Relaxed structures: Fm-3m Ir(111) on P-6m2 MoP(10-10)

5 cells of Ir(111) on 3 of MoP(10-10), with [1-21] along [1-213]; the film is strained by +0.5% and −3.6% in the plane and +0.9% along its normal. The learned potential PET-MAD placed the film on the substrate, for up to three pairs of terminations. DFT then relaxed up to 6 Å on each side of the interface, with the rest of the substrate held and the rest of the film rigid, and the same atoms of each slab alone.

The interface (Ir30Mo15P15), relaxed in r2SCAN+rVV10:
60
Lattice="3.18 3.2292 0 -6.3599 3.2292 0 0 0 38.4" pbc="T T F"
Mo -3.181 3.227 6.658
Mo -0.001 3.227 6.658
Mo -3.181 6.456 6.658
P -1.591 1.611 7.361
P -4.771 4.84 7.361
P -1.591 4.84 7.361
Mo -0.001 1.614 9.265
Mo -3.181 4.843 9.265
Mo -0.001 4.843 9.265
P -4.773 3.23 10.191
P -1.593 3.23 10.191
P 1.587 3.23 10.191
Mo 0 0 12.057
Mo -3.18 3.229 12.057
Mo 0 3.229 12.057
P -1.59 1.615 12.989
P 1.59 1.615 12.989
P -1.59 4.844 12.989
Mo -0.001 1.615 14.847
Mo -3.182 1.617 14.855
Mo -3.181 4.842 14.857
P -4.779 3.224 15.781
P -1.587 3.233 15.777
P 1.59 3.23 15.768
Mo -3.184 3.229 17.622
Mo -0.023 3.253 17.601
Mo -3.169 6.427 17.61
P -1.588 1.62 18.535
P 1.58 1.614 18.532
P -1.575 4.85 18.69
Ir -0.643 3.795 20.541
Ir -2.601 5.787 20.548
Ir -3.216 3.173 20.607
Ir -1.311 1.245 20.724
Ir 1.249 1.874 20.729
Ir -2.8 1.676 22.883
Ir -0.249 2.324 22.909
Ir 2.304 2.962 22.909
Ir -4.691 3.598 22.885
Ir -2.151 4.258 22.857
Ir 0.19 0.829 25.119
Ir -1.728 2.772 25.108
Ir 0.822 3.417 25.117
Ir -3.626 4.699 25.109
Ir -1.086 5.35 25.112
Ir -1.293 1.272 27.347
Ir 1.251 1.918 27.347
Ir -3.201 3.21 27.347
Ir -0.657 3.856 27.347
Ir -2.565 5.793 27.347
Ir -2.766 1.72 29.561
Ir -0.222 2.366 29.561
Ir 2.322 3.012 29.561
Ir -4.674 3.658 29.561
Ir -2.13 4.304 29.561
Ir 0.211 0.876 31.749
Ir -4.241 2.168 31.749
Ir -1.697 2.814 31.749
Ir 0.847 3.46 31.749
Ir -3.605 4.751 31.749

The strained slab of Fm-3m Ir(111) alone (Ir30), relaxed in r2SCAN+rVV10:
30
Lattice="3.18 3.2292 0 -6.3599 3.2292 0 0 0 25.6" pbc="T T F"
Ir -1.323 1.216 7.274
Ir 1.221 1.861 7.274
Ir -3.231 3.153 7.274
Ir -0.687 3.799 7.274
Ir -2.595 5.737 7.274
Ir -2.802 1.671 9.464
Ir -0.258 2.317 9.464
Ir 2.286 2.963 9.464
Ir -4.71 3.609 9.464
Ir -2.166 4.255 9.464
Ir 0.178 0.83 11.686
Ir -1.73 2.768 11.686
Ir 0.814 3.414 11.686
Ir -3.638 4.705 11.686
Ir -1.094 5.351 11.686
Ir -1.307 1.268 13.923
Ir 1.237 1.914 13.923
Ir -3.215 3.206 13.923
Ir -0.671 3.851 13.923
Ir -2.579 5.789 13.923
Ir -2.78 1.716 16.137
Ir -0.236 2.362 16.137
Ir 2.308 3.008 16.137
Ir -4.688 3.653 16.137
Ir -2.144 4.299 16.137
Ir 0.197 0.872 18.325
Ir -4.255 2.163 18.325
Ir -1.711 2.809 18.325
Ir 0.833 3.455 18.325
Ir -3.619 4.747 18.325
